Relaxed crystal structures

Ca3NbO5 (P63/mmc), relaxed in r2SCAN:
{"group": "P6_3/mmc", "cell": {"a": 7.846, "c": 4.812}, "sites": [["Ca", "6h", 0.8552, 0.7104, 0.25], ["Nb", "2c", "1/3", "2/3", 0.25], ["O", "2a", 0, 0, 0], ["O", "2d", "1/3", "2/3", 0.75], ["O", "6h", 0.1925, 0.385, 0.25]]}

Ca3NbO5 (C2/m), relaxed in r2SCAN:
{"group": "C2/m", "cell": {"a": 5.844, "b": 16.089, "c": 5.814, "beta": 109.34}, "sites": [["Nb", "4g", 0, 0.1019, 0], ["Ca", "2b", 0.5, 0, 0], ["Ca", "2c", 0, 0, 0.5], ["Ca", "4g", 0.5, 0.1928, 0], ["Ca", "4h", 0, 0.2025, 0.5], ["O", "4i", 0.191, 0, 0.1902], ["O", "8j", 0.2108, 0.1956, 0.2189], ["O", "8j", 0.2154, 0.101, 0.7736]]}

Ca3NbO5 (P21/c), relaxed in r2SCAN:
{"group": "P2_1/c", "cell": {"a": 5.666, "b": 13.576, "c": 6.422, "beta": 107.31}, "sites": [["Nb", "4e", 0.0299, 0.1115, 0.8815], ["Ca", "4e", 0.0245, 0.116, 0.381], ["Ca", "4e", 0.4989, -0.0004, 0.7499], ["Ca", "4e", 0.5144, 0.2567, 0.0074], ["O", "4e", 0.8114, 0.0345, 0.0683], ["O", "4e", 0.7825, 0.0537, 0.5816], ["O", "4e", 0.3019, 0.1479, 0.1791], ["O", "4e", 0.2875, 0.1441, 0.7272], ["O", "4e", 0.8335, 0.2285, 0.8488]]}

Ca3NbO5 (P-1), relaxed in r2SCAN:
{"group": "P-1", "cell": {"a": 8.191, "b": 5.743, "c": 6.427, "alpha": 61.8, "beta": 71.96, "gamma": 89.1}, "sites": [["Nb", "1a", 0, 0, 0], ["Nb", "1d", 0.5, 0, 0], ["Ca", "2i", 0.2801, 0.4604, 0.0826], ["Ca", "2i", 0.1194, 0.7682, 0.464], ["Ca", "2i", 0.6189, 0.7956, 0.4225], ["O", "2i", 0.2514, 0.1086, 1.004], ["O", "2i", 0.8837, -0.0372, 0.3675], ["O", "2i", 0.034, 0.626, 0.188], ["O", "2i", 0.5033, 0.1891, 0.2072], ["O", "2i", 0.3839, 0.6485, 0.3129]]}

Ca3NbO5 (P21/c), relaxed in r2SCAN:
{"group": "P2_1/c", "cell": {"a": 5.68, "b": 13.694, "c": 6.302, "beta": 106.16}, "sites": [["Nb", "4e", 0.5003, 0.0007, 0.7284], ["Ca", "4e", 0.0321, 0.1107, 0.8846], ["Ca", "4e", 0.0205, 0.115, 0.3778], ["Ca", "4e", 0.551, 0.2447, 1.0118], ["O", "4e", 0.739, 0.0414, 0.0589], ["O", "4e", 0.7665, 0.0434, 0.567], ["O", "4e", 0.3481, 0.13, 0.2176], ["O", "4e", 0.3451, 0.13, 0.7054], ["O", "4e", 0.8356, 0.2473, 0.8332]]}

Ca3NbO5 (P21), relaxed in r2SCAN:
{"group": "P2_1", "cell": {"a": 5.673, "b": 13.754, "c": 6.253, "beta": 106.03}, "sites": [["Nb", "2a", 0.0022, 0.108, 0.146], ["Nb", "2a", 0.003, 0.1081, 0.6048], ["Ca", "2a", 0.9421, 0.8828, 0.8615], ["Ca", "2a", 0.9403, 0.8761, 0.3591], ["Ca", "2a", 0.4688, 0.998, -0.0098], ["Ca", "2a", 0.4793, 0.9945, 0.4971], ["Ca", "2a", 0.5084, 0.2392, 0.2504], ["Ca", "2a", 0.5214, 0.2366, 0.7564], ["O", "2a", 0.7695, 0.0583, 0.8186], ["O", "2a", 0.7482, 0.0535, 0.3109], ["O", "2a", 0.243, 0.1412, 0.9342], ["O", "2a", 0.2741, 0.1444, 0.4446], ["O", "2a", 0.8468, 0.2325, 0.0918], ["O", "2a", 0.842, 0.2312, 0.5801], ["O", "2a", 0.1601, 0.973, 0.1713], ["O", "2a", 0.1576, 0.9727, 0.6582], ["O", "2a", 0.6441, 0.8502, 0.0354], ["O", "2a", 0.6499, 0.8482, 0.5381]]}

Ca3NbO5 (P1), relaxed in r2SCAN:
{"group": "P1", "cell": {"a": 6.252, "b": 5.659, "c": 13.786, "alpha": 89.79, "beta": 90.04, "gamma": 106.14}, "sites": [["Nb", "1a", 0.022, 0, 0], ["Nb", "1a", 0.4837, 0.0031, 0.0005], ["Nb", "1a", 0.0281, 0.0188, 0.2721], ["Nb", "1a", 0.4877, 0.0195, 0.2708], ["Ca", "1a", 0.1231, 0.4969, 0.1258], ["Ca", "1a", 0.6334, 0.5219, 0.1267], ["Ca", "1a", 0.8694, 0.4665, 0.8796], ["Ca", "1a", 0.3735, 0.48, 0.8776], ["Ca", "1a", 0.8725, 0.4852, 0.3772], ["Ca", "1a", 0.3809, 0.4969, 0.3815], ["Ca", "1a", 0.7418, 0.9479, 0.4945], ["Ca", "1a", 0.239, 0.9454, 0.4985], ["Ca", "1a", 0.6137, 0.4372, 0.6228], ["Ca", "1a", 0.1119, 0.4355, 0.6218], ["Ca", "1a", 0.4843, 0.9225, 0.7297], ["Ca", "1a", 0.9847, 0.9237, 0.7326], ["O", "1a", 0.3224, 0.2683, 0.0405], ["O", "1a", 0.8101, 0.2399, 0.0362], ["O", "1a", 0.1816, 0.7207, 0.9751], ["O", "1a", 0.6921, 0.7532, 0.9819], ["O", "1a", 0.9778, 0.8513, 0.1473], ["O", "1a", 0.4529, 0.8513, 0.147], ["O", "1a", 0.0433, 0.1344, 0.8758], ["O", "1a", 0.5279, 0.1301, 0.8748], ["O", "1a", 0.3261, 0.2899, 0.2337], ["O", "1a", 0.8173, 0.2554, 0.2371], ["O", "1a", 0.1951, 0.7692, 0.3287], ["O", "1a", 0.7016, 0.789, 0.3212], ["O", "1a", 0.0549, 0.1791, 0.4045], ["O", "1a", 0.5415, 0.1765, 0.4044], ["O", "1a", 0.9156, 0.6539, 0.5298], ["O", "1a", 0.4199, 0.6603, 0.5334], ["O", "1a", 0.7872, 0.1326, 0.6396], ["O", "1a", 0.2869, 0.1352, 0.641], ["O", "1a", 0.6609, 0.627, 0.7663], ["O", "1a", 0.1592, 0.626, 0.7647]]}

Ca3NbO5 (P21/c), relaxed in r2SCAN:
{"group": "P2_1/c", "cell": {"a": 5.704, "b": 13.664, "c": 12.593, "beta": 106.11}, "sites": [["Nb", "4e", 0.032, 0.1061, 0.9269], ["Nb", "4e", 0.0199, 0.1025, 0.7029], ["Ca", "4e", 0.0474, 0.1271, 0.187], ["Ca", "4e", 0.0342, 0.1177, 0.4434], ["Ca", "4e", 0.5003, -0.0084, 0.878], ["Ca", "4e", 0.4871, -0.0042, 0.624], ["Ca", "4e", 0.5316, 0.2602, 0.0084], ["Ca", "4e", 0.5222, 0.2322, 0.7601], ["O", "4e", 0.8167, 0.0351, 0.0352], ["O", "4e", 0.7729, 0.0418, 0.7874], ["O", "4e", 0.788, 0.0518, 0.5472], ["O", "4e", 0.8189, 0.0351, 0.2816], ["O", "4e", 0.301, 0.1488, 0.074], ["O", "4e", 0.2941, 0.1398, 0.851], ["O", "4e", 0.2784, 0.1414, 0.619], ["O", "4e", 0.3401, 0.1534, 0.3524], ["O", "4e", 0.8462, 0.2227, 0.9239], ["O", "4e", 0.8429, 0.2258, 0.6775]]}

Ca3NbO5 (P-1), relaxed in r2SCAN:
{"group": "P-1", "cell": {"a": 9.584, "b": 5.699, "c": 13.857, "alpha": 85.36, "beta": 103.07, "gamma": 106.55}, "sites": [["Nb", "2i", 0.9697, 0.0268, 0.0919], ["Nb", "2i", 0.2719, 0.0292, 0.1019], ["Nb", "2i", 0.7195, 0.023, 0.3946], ["Ca", "2i", 0.6256, 0.0332, 0.1191], ["Ca", "2i", 0.1683, 0.5062, -0.0073], ["Ca", "1e", 0.5, 0.5, 0], ["Ca", "2i", 0.0824, 0.5252, 0.2294], ["Ca", "2i", 0.4092, 0.5414, 0.2371], ["Ca", "2i", 0.7606, 0.5409, 0.2595], ["Ca", "2i", 0.0498, 0.0362, 0.3703], ["Ca", "2i", 0.3787, 0.04, 0.3775], ["Ca", "1g", 0, 0.5, 0.5], ["Ca", "2i", 0.3347, 0.5149, 0.4948], ["O", "2i", 0.0664, 0.7497, 0.0531], ["O", "2i", 0.7351, 0.8007, 0.0431], ["O", "2i", 0.3861, 0.7953, 0.0515], ["O", "2i", 0.1782, 0.2844, 0.1409], ["O", "2i", 0.8679, 0.2704, 0.1441], ["O", "2i", 0.4831, 0.2911, 0.1432], ["O", "2i", 0.966, 0.8266, 0.2248], ["O", "2i", 0.294, 0.8542, 0.2274], ["O", "2i", 0.6439, 0.8395, 0.2723], ["O", "2i", 0.5512, 0.8028, 0.4529], ["O", "2i", 0.8508, 0.7897, 0.4437], ["O", "2i", 0.2017, 0.8098, 0.4638], ["O", "2i", 0.6078, 0.2695, 0.3575], ["O", "2i", 0.8922, 0.279, 0.3574], ["O", "2i", 0.2565, 0.3469, 0.3463]]}

Ca3NbO5 (P21/c), relaxed in r2SCAN:
{"group": "P2_1/c", "cell": {"a": 7.257, "b": 13.682, "c": 12.527, "beta": 131.03}, "sites": [["Nb", "4e", 0.0393, 0.1087, 0.9386], ["Nb", "4e", 0.0273, 0.1091, 0.7102], ["Ca", "4e", 0.0398, 0.1206, 0.1966], ["Ca", "4e", 0.0302, 0.1156, 0.4504], ["Ca", "2b", 0.5, 0, 0], ["Ca", "2d", 0.5, 0, 0.5], ["Ca", "4e", 0.5092, 0.0004, 0.2524], ["Ca", "4e", 0.5187, 0.2632, 0.136], ["Ca", "4e", 0.5273, 0.2589, 0.8889], ["O", "4e", 0.8112, 0.0326, 0.9877], ["O", "4e", 0.782, 0.0466, 0.7341], ["O", "4e", 0.7927, 0.0557, 0.4937], ["O", "4e", 0.8118, 0.0295, 0.2351], ["O", "4e", 0.3122, 0.1461, 0.1592], ["O", "4e", 0.3041, 0.1467, 0.9289], ["O", "4e", 0.2894, 0.1456, 0.6936], ["O", "4e", 0.3182, 0.1486, 0.4335], ["O", "4e", 0.8493, 0.2238, 0.8873], ["O", "4e", 0.8488, 0.2306, 0.6397]]}

Ca3NbO5 (P21/c), no spin, relaxed in r2SCAN:
{"group": "P2_1/c", "cell": {"a": 7.171, "b": 13.654, "c": 12.548, "beta": 130.15}, "sites": [["Nb", "4e", 0.0364, 0.1079, 0.0893], ["Nb", "4e", 0.0305, 0.1071, 0.3108], ["Ca", "4e", 0.0337, 0.1211, 0.8275], ["Ca", "4e", 0.0381, 0.1178, 0.5735], ["Ca", "4e", 0.5166, -0.0034, 0.3802], ["Ca", "4e", 0.4996, 0.999, 0.1259], ["Ca", "4e", 0.5304, 0.2422, 0.2626], ["Ca", "4e", 0.5181, 0.2608, 0.5069], ["O", "4e", 0.8135, 0.0352, 0.8712], ["O", "4e", 0.7874, 0.044, 0.1079], ["O", "4e", 0.794, 0.0531, 0.3517], ["O", "4e", 0.8043, 0.0312, 0.6188], ["O", "4e", 0.2926, 0.1454, 0.0654], ["O", "4e", 0.3045, 0.1435, 0.2999], ["O", "4e", 0.2951, 0.1468, 0.5248], ["O", "4e", 0.3267, 0.1503, 0.8065], ["O", "4e", 0.8521, 0.2253, 1.0062], ["O", "4e", 0.8467, 0.2279, 0.249]]}

Ca3NbO5 (P21/c), relaxed in r2SCAN:
{"group": "P2_1/c", "cell": {"a": 5.71, "b": 13.664, "c": 12.609, "beta": 106.16}, "sites": [["Nb", "4e", 0.0276, 0.1047, 0.0793], ["Nb", "4e", 0.0271, 0.1007, 0.3023], ["Ca", "4e", 0.0435, 0.129, 0.822], ["Ca", "4e", 0.0386, 0.1184, 0.5628], ["Ca", "2b", 0.5, 0, 0], ["Ca", "2d", 0.5, 0, 0.5], ["Ca", "4e", 0.5006, 0.9888, 0.2486], ["Ca", "4e", 0.5189, 0.2402, 0.1251], ["Ca", "4e", 0.5387, 0.231, 0.3717], ["O", "4e", 0.8177, 0.0376, 0.919], ["O", "4e", 0.7835, 0.0375, 0.1603], ["O", "4e", 0.7855, 0.0512, 0.4013], ["O", "4e", 0.8106, 0.037, 0.6664], ["O", "4e", 0.2837, 0.1419, -0.0024], ["O", "4e", 0.2943, 0.1376, 0.2217], ["O", "4e", 0.2933, 0.1436, 0.4535], ["O", "4e", 0.3391, 0.1591, 0.7298], ["O", "4e", 0.8398, 0.2227, 0.0396], ["O", "4e", 0.8505, 0.2222, 0.2851]]}

Ca3NbO5 (P21/c), relaxed in r2SCAN:
{"group": "P2_1/c", "cell": {"a": 5.648, "b": 13.603, "c": 12.901, "beta": 106.04}, "sites": [["Nb", "4e", 0.027, 0.1097, 0.9396], ["Nb", "4e", 0.0162, 0.1068, 0.6902], ["Ca", "4e", 0.0416, 0.1218, 0.1909], ["Ca", "4e", 0.0295, 0.1177, 0.4403], ["Ca", "4e", 0.4948, -0.0043, 0.8755], ["Ca", "4e", 0.4924, -0.0043, 0.6248], ["Ca", "4e", 0.5243, 0.2608, 0.0094], ["Ca", "4e", 0.5182, 0.2313, 0.7616], ["O", "4e", 0.8125, 0.0374, 0.0354], ["O", "4e", 0.7853, 0.0516, 0.7886], ["O", "4e", 0.7843, 0.0541, 0.5423], ["O", "4e", 0.8124, 0.0341, 0.286], ["O", "4e", 0.2977, 0.1461, 0.0781], ["O", "4e", 0.2626, 0.1355, 0.8461], ["O", "4e", 0.28, 0.1421, 0.6139], ["O", "4e", 0.3327, 0.1535, 0.3519], ["O", "4e", 0.8311, 0.226, 0.9237], ["O", "4e", 0.8306, 0.2294, 0.6736]]}

Ca3NbO5 (Cmc21), relaxed in r2SCAN:
{"group": "Cmc2_1", "cell": {"a": 3.218, "b": 10.814, "c": 13.659}, "sites": [["Ca", "4a", 0, 0.0063, 0], ["Ca", "4a", 0, 0.2259, 0.36], ["Ca", "4a", 0, 0.4913, 0.2446], ["Nb", "4a", 0, 0.2458, 0.6311], ["O", "4a", 0, 0.1368, 0.1824], ["O", "4a", 0, 0.1628, 0.7693], ["O", "4a", 0, 0.3342, 0.5087], ["O", "4a", 0, 0.3755, 0.1017], ["O", "4a", 0, 0.4206, 0.8919]]}

Ca3NbO5 (P21/c), relaxed in HSE06:
{"group": "P2_1/c", "cell": {"a": 5.7, "b": 13.678, "c": 12.58, "beta": 106}, "sites": [["Nb", "4e", 0.0312, 0.1051, 0.9261], ["Nb", "4e", 0.0191, 0.1015, 0.704], ["Ca", "4e", 0.0485, 0.1284, 0.1868], ["Ca", "4e", 0.0345, 0.1179, 0.444], ["Ca", "4e", 0.4998, -0.0092, 0.8782], ["Ca", "4e", 0.4863, -0.0048, 0.6239], ["Ca", "4e", 0.5323, 0.2604, 0.0091], ["Ca", "4e", 0.5232, 0.2298, 0.7613], ["O", "4e", 0.8178, 0.0349, 0.0354], ["O", "4e", 0.7727, 0.0413, 0.7876], ["O", "4e", 0.7883, 0.0514, 0.548], ["O", "4e", 0.8211, 0.0353, 0.2815], ["O", "4e", 0.2994, 0.1482, 0.072], ["O", "4e", 0.2909, 0.1383, 0.8499], ["O", "4e", 0.2768, 0.1404, 0.6199], ["O", "4e", 0.3423, 0.1542, 0.3526], ["O", "4e", 0.8464, 0.2209, 0.9242], ["O", "4e", 0.8431, 0.2243, 0.6779]]}

Ca3NbO5 (P21/c), relaxed in HSE06:
{"group": "P2_1/c", "cell": {"a": 5.666, "b": 13.59, "c": 6.418, "beta": 107.34}, "sites": [["Nb", "4e", 0.0292, 0.1109, 0.8814], ["Ca", "4e", 0.0239, 0.1162, 0.3811], ["Ca", "4e", 0.4991, -0.0003, 0.7498], ["Ca", "4e", 0.5137, 0.2557, 0.0065], ["O", "4e", 0.8117, 0.0343, 0.0684], ["O", "4e", 0.7837, 0.0533, 0.5824], ["O", "4e", 0.301, 0.1475, 0.1781], ["O", "4e", 0.2859, 0.1436, 0.7274], ["O", "4e", 0.8338, 0.2272, 0.8488]]}

Ca3NbO5 (C2/m), relaxed in HSE06:
{"group": "C2/m", "cell": {"a": 11.628, "b": 6.844, "c": 12.991, "beta": 98.9}, "sites": [["Ca", "4i", 0.1021, 0, 0.1082], ["Ca", "4i", 0.2068, 0, 0.6924], ["Ca", "8j", 0.0511, 0.2529, 0.3114], ["Ca", "8j", 0.1546, 0.2522, 0.8905], ["Nb", "4i", 0.3208, 0, 0.4367], ["Nb", "4i", 0.4213, 0, 0.9172], ["O", "4g", 0, 0.2428, 0], ["O", "4i", 0.0514, 0, 0.7882], ["O", "4i", 0.164, 0, 0.393], ["O", "4i", 0.2616, 0, 0.9978], ["O", "4i", 0.3501, 0, 0.5836], ["O", "4i", 0.4688, 0, 0.1925], ["O", "8j", 0.1163, 0.28, 0.6117], ["O", "8j", 0.1781, 0.2844, 0.1855]]}
